Relaxed structures from a DFT study of one Pd atom on free-standing pristine monolayer 1T-ZrS2

They can include metastable forms and reference structures, such as a clean host or a free molecule. Learned potentials proposed many of the starting structures, and made any amorphous part.

A slab (PdS32Zr16), relaxed in r2SCAN+rVV10:
49
Lattice="14.7135 0 0 -7.3568 12.7423 0 0 0 17" pbc="T T F"
S 4.594 2.654 6.699
S 8.277 2.654 6.698
S 6.436 5.844 6.698
S 2.738 5.852 6.735
S 10.133 5.851 6.734
S -0.921 12.19 6.734
S 0.872 2.648 6.766
S 12 2.65 6.767
S -0.92 5.843 6.76
S -2.758 9.025 6.759
S 0.917 9.026 6.76
S 4.579 9.07 6.766
S 8.292 9.071 6.766
S -4.627 12.176 6.765
S 2.788 12.176 6.767
S 6.435 12.212 6.825
Zr 2.757 1.595 8.111
Zr 10.105 1.595 8.109
Zr 6.431 7.954 8.109
Zr 6.436 1.587 8.154
Zr 0.921 4.784 8.193
Zr 4.586 4.778 8.152
Zr 8.28 4.786 8.155
Zr 11.946 4.777 8.193
Zr -0.924 7.964 8.201
Zr 2.761 7.964 8.193
Zr 10.111 7.963 8.19
Zr -2.761 11.158 8.192
Zr 0.913 11.152 8.191
Zr 13.793 1.589 8.295
Zr 4.603 11.157 8.298
Zr 8.266 11.152 8.293
S 4.609 0.55 9.594
S 8.263 0.552 9.594
S 2.781 3.719 9.595
S 6.435 3.717 9.579
S 10.092 3.718 9.595
S -2.764 6.902 9.636
S 0.921 6.9 9.637
S 4.609 6.883 9.594
S 8.265 6.883 9.594
S -0.92 10.093 9.636
S 1.052 0.609 9.709
S 11.821 0.608 9.708
S -0.921 3.738 9.668
S 6.438 9.936 9.708
S -4.581 10.078 9.666
S 2.739 10.077 9.668
Pd 6.437 12.214 10.302

A slab (PdS32Zr16), relaxed in r2SCAN+rVV10:
49
Lattice="14.7135 0 0 -7.3568 12.7423 0 0 0 17" pbc="T T F"
S 0.918 2.648 6.577
S 4.599 2.658 6.587
S 8.275 2.655 6.59
S 11.95 2.659 6.587
S -0.923 5.84 6.566
S 2.759 5.84 6.566
S 6.435 5.838 6.588
S 10.114 5.839 6.588
S -2.769 9.031 6.579
S 0.919 9.029 6.564
S 4.604 9.031 6.579
S 8.275 8.998 6.582
S -4.576 12.226 6.581
S -0.92 12.213 6.587
S 2.756 12.215 6.587
S 6.412 12.226 6.58
Zr 8.273 11.149 7.881
Zr -0.917 1.615 8.04
Zr 2.75 1.612 8.04
Zr 6.434 1.593 8.028
Zr 10.113 1.592 8.027
Zr 0.917 4.79 8.001
Zr 4.596 4.774 8.015
Zr 8.274 4.782 8.028
Zr 11.947 4.776 8.016
Zr -4.582 7.96 8.042
Zr -0.919 7.962 8
Zr 2.753 7.966 8.001
Zr 6.415 7.955 8.042
Zr -2.748 11.14 8.043
Zr 4.584 11.142 8.043
Zr 0.915 11.153 8.012
S 0.918 6.904 9.446
S 4.591 0.529 9.466
S 8.275 0.531 9.466
S 11.959 0.53 9.466
S 0.918 0.631 9.496
S -0.919 3.74 9.46
S 2.755 3.74 9.46
S 6.435 3.717 9.466
S 10.115 3.719 9.467
S -2.739 6.895 9.46
S 4.576 6.893 9.46
S 8.275 6.908 9.467
S -4.515 10.04 9.498
S 6.351 10.039 9.497
S -0.902 10.076 9.459
S 2.738 10.077 9.459
Pd 8.274 11.151 10.436

A slab (PdS32Zr16), relaxed in r2SCAN+rVV10:
49
Lattice="14.7135 0 0 -7.3568 12.7423 0 0 0 17" pbc="T T F"
S 8.275 2.59 6.735
S 6.433 5.796 6.698
S 10.116 5.796 6.698
S -2.742 8.995 6.734
S 4.577 8.995 6.734
S 8.274 8.987 6.698
S 0.917 2.612 6.826
S 4.567 2.575 6.767
S 11.982 2.575 6.767
S -0.875 5.791 6.766
S 2.71 5.791 6.766
S 0.917 8.984 6.76
S -4.583 12.212 6.767
S -0.921 12.168 6.76
S 2.756 12.168 6.76
S 6.418 12.213 6.767
Zr 4.602 4.74 8.109
Zr 11.948 4.74 8.11
Zr 8.275 11.104 8.112
Zr 6.437 1.555 8.193
Zr 10.111 1.555 8.194
Zr 8.275 4.729 8.153
Zr -0.926 7.921 8.193
Zr 2.761 7.921 8.193
Zr 6.43 7.927 8.152
Zr 10.119 7.926 8.152
Zr -2.763 11.103 8.194
Zr 0.918 11.108 8.197
Zr 4.598 11.103 8.194
Zr 2.751 1.554 8.296
Zr 13.797 1.554 8.296
Zr 0.918 4.728 8.295
S 8.274 0.491 9.636
S 6.448 3.694 9.594
S 10.101 3.694 9.595
S -2.784 6.861 9.594
S 4.619 6.861 9.594
S 8.274 6.86 9.578
S -4.61 10.024 9.595
S -0.924 10.043 9.636
S 2.759 10.043 9.636
S 6.445 10.024 9.595
S 0.918 0.335 9.711
S 4.614 0.478 9.668
S 11.934 0.478 9.669
S -1.054 3.751 9.709
S 2.889 3.751 9.708
S 0.918 6.881 9.667
Pd 0.917 2.612 10.302
